Relaxed surfaces of NaCaMgFeSi4O12 (C2)

Miller indices refer to the conventional cell with roughly a = 9.8 Å, b = 9.0 Å, c = 5.3 Å, beta = 106.9°. A slab's termination, or an adsorbate's site, needn't be the most stable one. Unless it was free, the lattice is the bulk crystal's, which may come from another functional.

A (110) slab (4 Ca, 4 Fe, 4 Mg, 4 Na, 48 O and 16 Si atoms), relaxed in r2SCAN+U with the first 32 atoms held:
80
Lattice="5.2767 0 0 -2.4765 12.8462 0 0 0 27.4434" pbc="T T F"
O 3.51 0.134 11.408
O -0.366 6.557 11.408
O 0.904 0.337 11.562
O 2.304 6.76 11.562
Ca 2.638 2.438 11.791
Ca -1.238 8.861 11.791
O 3.503 4.542 12.447
O -0.374 10.965 12.447
Si 4.789 0.36 12.467
Si 0.912 6.783 12.467
O 4.54 1.83 13.018
O 0.663 8.253 13.018
Mg 0 3.719 13.138
Mg 1.4 10.143 13.138
O 0.944 5.558 13.518
O 2.344 11.981 13.518
O 1.774 2.989 13.925
O 3.174 9.412 13.925
O 1.947 0.303 14.396
Fe 2.638 4.896 14.374
O 3.347 6.726 14.396
Fe -1.238 11.319 14.374
Si 1.751 1.774 14.992
O 4.332 4.009 14.993
Si 3.151 8.198 14.992
O 0.456 10.432 14.993
Na 0 6.109 15.649
Na 1.4 12.533 15.649
O 0.366 1.852 15.887
O 1.766 8.275 15.887
O 2.973 1.996 16.097
O -0.904 8.419 16.097
O 3.372 3.466 7.468
O -0.505 9.89 7.468
O 3.177 0.595 7.83
O -0.7 7.018 7.83
Fe 4.129 5.11 8.118
Fe 0.252 11.533 8.118
Si 3.22 2.134 8.377
Si -0.657 8.557 8.377
O 0.512 4.452 8.654
O 1.912 10.875 8.654
Na 5.227 0.023 9.344
Na 1.351 6.446 9.344
O 4.514 2.217 9.449
O 1.884 2.255 9.357
O 0.638 8.64 9.449
O 3.284 8.678 9.357
Si 0.562 3.202 9.682
Si 1.962 9.625 9.682
O 3.284 5.17 9.807
O -0.592 11.593 9.807
O 0.711 3.597 11.214
O 2.111 10.02 11.214
Si 3.525 5.676 11.317
Si -0.352 12.099 11.317
Si 4.37 2.894 16.173
O 1.918 4.95 16.154
Si 0.493 9.317 16.173
O -1.959 11.373 16.154
O -0.607 3.335 17.661
Si 2.08 5.327 17.726
O 0.793 9.758 17.661
Si -1.796 11.75 17.726
O 3.455 6.257 17.894
O -0.421 12.68 17.894
O 0.868 6.393 18.107
O 2.268 12.816 18.107
Ca 1.271 2.044 18.175
Ca 2.672 8.467 18.175
O 2.076 4.057 18.679
O -1.8 10.48 18.679
Si -0.541 6.401 19.041
Si 0.859 12.824 19.041
Mg 3.772 3.506 19.412
Mg -0.105 9.929 19.412
O 3.188 1.53 19.496
O -0.688 7.954 19.496
O -0.673 5.161 20.004
O 0.727 11.584 20.004

A (100) slab (4 Ca, 4 Fe, 4 Mg, 4 Na, 48 O and 16 Si atoms), relaxed in r2SCAN+U:
80
Lattice="5.2767 0 0 0 8.8569 0 0 0 35.7101" pbc="T T F"
Na 1.813 0.954 7.562
O 4.81 5.943 7.641
O 3.14 8.127 7.637
O 2.201 5.566 7.798
Si 3.402 6.666 8.14
Si 0.743 5.145 8.388
O 0.528 3.564 8.62
O 3.536 6.637 9.816
O 0.762 5.707 9.964
Ca 5.177 3.559 10.769
Fe 4.982 6.959 11.037
Mg 2.388 5.644 11.075
O 1.817 3.968 11.961
O 3.487 2.007 12.132
O 4.216 5.418 12.054
O 1.462 7.015 12.067
O 4.437 8.404 12.144
O 0.756 1.692 12.178
Si 2.054 2.58 12.727
Si 4.644 0.998 12.761
Si 4.203 5.429 13.675
Si 1.531 7.092 13.654
O 2.788 6.099 14.185
O 0.115 6.439 14.247
O 4.47 4.001 14.308
O 1.833 8.477 14.346
O 4.609 1.081 14.386
O 2.066 2.554 14.351
Mg 1.082 1.035 15.515
Fe 3.718 2.695 15.518
Na 1.108 4.455 15.548
Ca 3.747 8.035 15.537
O 2.866 1.098 16.586
O 0.151 2.547 16.577
O 3.018 3.991 16.85
O 0.346 8.497 16.845
O 4.56 6.172 16.949
O 1.951 6.377 16.907
Si 3.189 5.444 17.501
Si 0.576 7.073 17.515
Si 2.842 1.016 18.205
Si 0.178 2.644 18.191
O 1.471 1.743 18.757
O 4.08 1.948 18.799
O 0.408 4.068 18.862
O 3.013 8.419 18.857
O 3.165 5.526 19.121
O 0.603 6.975 19.129
Na 4.923 0.026 20.158
Ca 2.284 3.606 20.169
Mg 4.948 5.463 20.191
Fe 2.313 7.124 20.188
O 1.422 5.509 21.32
O 4.198 4.048 21.36
O 3.965 6.983 21.356
O 1.561 8.429 21.399
O 3.243 1.671 21.521
O 0.639 2.011 21.459
Si 1.827 1.001 22.031
Si 4.5 2.664 22.052
Si 1.387 5.426 22.945
Si 3.977 7.008 22.98
O 5.275 6.12 23.528
O 4.568 2.586 23.64
O 1.594 3.975 23.563
O 2.544 6.435 23.574
O 1.814 0.989 23.652
O 4.213 8.396 23.746
Mg 3.642 1.215 24.631
Fe 1.049 2.53 24.669
Ca 0.854 7.987 24.937
O 5.269 1.278 25.742
O 2.495 2.208 25.89
O 0.227 7.992 27.086
Si 0.011 0.716 27.319
Si 2.629 2.237 27.567
O 3.83 1.138 27.908
O 1.221 1.514 28.065
O 2.891 3.699 28.069
Na 4.217 5.383 28.143

A (010) slab (4 Ca, 4 Fe, 4 Mg, 4 Na, 48 O and 16 Si atoms), relaxed in r2SCAN+U with the first 44 atoms held:
80
Lattice="5.2767 0 0 -2.4765 9.3049 0 0 0 32.7879" pbc="T T F"
O 3.33 3.342 11.938
O -0.53 5.963 11.938
O 0.737 1.286 11.993
O 2.063 8.019 11.993
Na 1.4 4.652 12.421
Mg 0 0 13.383
O 3.503 1.072 13.449
Si 3.526 2.687 13.384
Si -0.726 6.618 13.384
O -0.702 8.233 13.449
O -0.366 3.248 14.086
O 3.167 6.057 14.086
O 2.304 3.289 14.338
O 0.496 6.016 14.338
O 0.944 1.07 14.926
O 1.856 8.235 14.926
Si 0.912 2.682 15.009
Si 1.888 6.623 15.009
Fe 2.638 0 15.089
Ca -1.238 4.652 15.952
O 3.347 1.31 16.367
O 0.663 3.366 16.421
O 2.137 5.938 16.421
O -0.547 7.995 16.367
Na 0 0 16.849
Si 3.151 1.966 17.813
Mg 1.4 4.652 17.811
Si -0.351 7.339 17.813
O 3.174 3.58 17.878
O -0.374 5.724 17.878
O 1.766 1.405 18.514
O 1.034 7.9 18.514
O 4.373 1.364 18.766
O -1.572 7.941 18.766
Si 0.488 1.97 19.437
O 0.456 3.583 19.354
O 2.344 5.722 19.354
Si 2.312 7.335 19.437
Fe -1.238 4.652 19.518
Ca 2.638 0 20.38
O 0.737 1.286 20.849
O 3.33 3.342 20.795
O -0.53 5.963 20.795
O 2.063 8.019 20.849
Na 0 0 7.492
O 3.396 1.371 7.503
O -0.596 7.934 7.503
Si 3.096 1.976 8.936
Si -0.296 7.329 8.936
O 3.046 3.595 9.072
O -0.246 5.71 9.072
Mg 1.4 4.652 9.229
O 1.656 1.405 9.567
O 1.144 7.9 9.567
O 4.248 1.379 10.005
O -1.448 7.926 10.005
O 0.413 3.535 10.483
O 2.387 5.77 10.483
Si 0.425 1.913 10.57
Fe -1.238 4.652 10.63
Si 2.376 7.392 10.57
Ca 2.638 0 11.483
Na 1.4 4.652 21.285
Mg 0 0 22.238
Si 3.594 2.726 22.243
Si -0.794 6.578 22.243
O 3.565 1.109 22.261
O -0.765 8.196 22.261
O -0.246 3.248 22.851
O 3.047 6.057 22.851
O 2.434 3.248 23.338
O 0.366 6.057 23.338
Fe 2.638 0 23.658
O 1.049 1.06 23.791
O 1.751 8.245 23.791
Si 0.941 2.678 23.921
Si 1.859 6.627 23.921
Ca -1.238 4.652 24.86
O 0.51 3.313 25.287
O 2.291 5.992 25.287

A (11-1) slab (6 Ca, 6 Fe, 6 Mg, 6 Na, 72 O and 24 Si atoms), relaxed in r2SCAN+U with the first 40 atoms held:
120
Lattice="9.6288 0 0 1.3572 10.2199 0 0 0 27.8297" pbc="T T F"
Na 2.714 5.085 11.929
Na 8.207 10.195 11.929
O 6.059 2.234 11.999
O 1.924 7.344 11.999
Si 4.493 2.354 12.373
O 1.164 3.162 12.433
Si 9.986 7.464 12.373
O 6.657 8.272 12.433
O 3.767 1.097 13.021
O 8.613 1.155 13.013
O 9.26 6.207 13.021
O 4.477 6.265 13.013
Fe 7.529 2.772 13.261
O 4.265 3.684 13.339
Fe 3.393 7.882 13.261
O 9.757 8.794 13.339
O 6.715 4.748 13.405
O 2.579 9.858 13.405
Si 5.16 5.022 13.752
Si 10.653 10.132 13.752
Si 0.936 3.33 14.068
Si 6.429 8.44 14.068
O 8.998 3.593 14.359
O 4.862 8.703 14.359
Mg 2.714 0.413 14.619
O 1.811 4.673 14.552
Mg 8.207 5.523 14.619
O 7.304 9.783 14.552
O 1.661 2.138 14.829
O 6.445 2.174 14.784
O 7.154 7.248 14.829
O 2.309 7.284 14.784
O 9.11 0.044 15.387
O 4.974 5.154 15.387
Si 5.761 0.911 15.487
Si 1.625 6.021 15.487
O 4.207 1.073 15.899
Ca 3.393 3.297 15.901
O 9.7 6.183 15.899
Ca 8.886 8.407 15.901
Na 1.163 2.401 7.672
O 1.017 4.799 7.705
Na 6.657 7.511 7.672
O 6.51 9.909 7.705
O 8.867 0.804 8.021
O 4.731 5.914 8.021
Fe 6.871 0.362 8.418
Fe 2.735 5.472 8.418
O 3.242 3.63 8.547
O 8.735 8.74 8.547
O 8.408 3.616 8.807
Si 9.458 4.787 8.787
O 4.272 8.726 8.807
Si 5.323 9.897 8.787
O 5.566 2.099 8.94
O 1.43 7.209 8.94
O 3.146 1.104 8.959
O 8.639 6.214 8.959
Si 4.044 2.475 9.288
Si 9.537 7.585 9.288
Si 9.193 0.727 9.604
Si 5.058 5.837 9.604
Mg 6.946 2.95 10.045
Mg 2.81 8.06 10.045
O 7.665 0.937 10.152
O 0.515 2.01 10.21
O 3.529 6.047 10.152
O 6.008 7.12 10.21
O 5.909 4.648 10.251
O 0.655 4.673 10.306
O 1.773 9.758 10.251
O 6.148 9.783 10.306
O 3.713 2.632 10.938
O 9.206 7.742 10.938
Si 9.825 3.336 11.099
Si 5.689 8.446 11.099
Ca 2.136 0.682 11.332
Ca 7.629 5.792 11.332
O 8.303 3.522 11.576
O 4.167 8.632 11.576
Na 8.244 2.599 16.278
Na 4.108 7.709 16.278
O 7.474 4.886 16.369
O 3.338 9.996 16.369
Si 5.939 5.106 16.708
Si 1.804 10.216 16.708
O 6.605 0.573 16.895
O 2.47 5.683 16.895
O 9.979 3.845 17.527
O 5.844 8.955 17.527
O 9.711 1.288 17.626
O 5.489 3.804 17.642
O 5.575 6.398 17.626
O 1.353 8.914 17.642
Fe 3.384 0.288 17.726
Fe 8.877 5.398 17.726
O 2.548 2.323 17.858
O 8.041 7.433 17.858
Si 0.978 2.573 18.293
Si 6.471 7.683 18.293
Si 6.302 0.788 18.51
Si 2.166 5.898 18.51
O 4.77 1.205 18.826
O 10.263 6.315 18.826
O 7.174 2.169 18.93
O 3.039 7.279 18.93
Si 6.491 3.658 19.054
O 7.601 4.789 19.066
Si 2.355 8.768 19.054
O 3.465 9.899 19.066
Mg 3.78 2.99 19.273
O 2.94 4.784 19.344
Mg 9.272 8.1 19.273
O 8.433 9.894 19.344
O 0.77 2.456 19.859
O 6.263 7.566 19.859
Ca 8.923 0.908 20.107
Ca 4.787 6.018 20.107
O 5.384 3.78 20.205
O 1.248 8.89 20.205
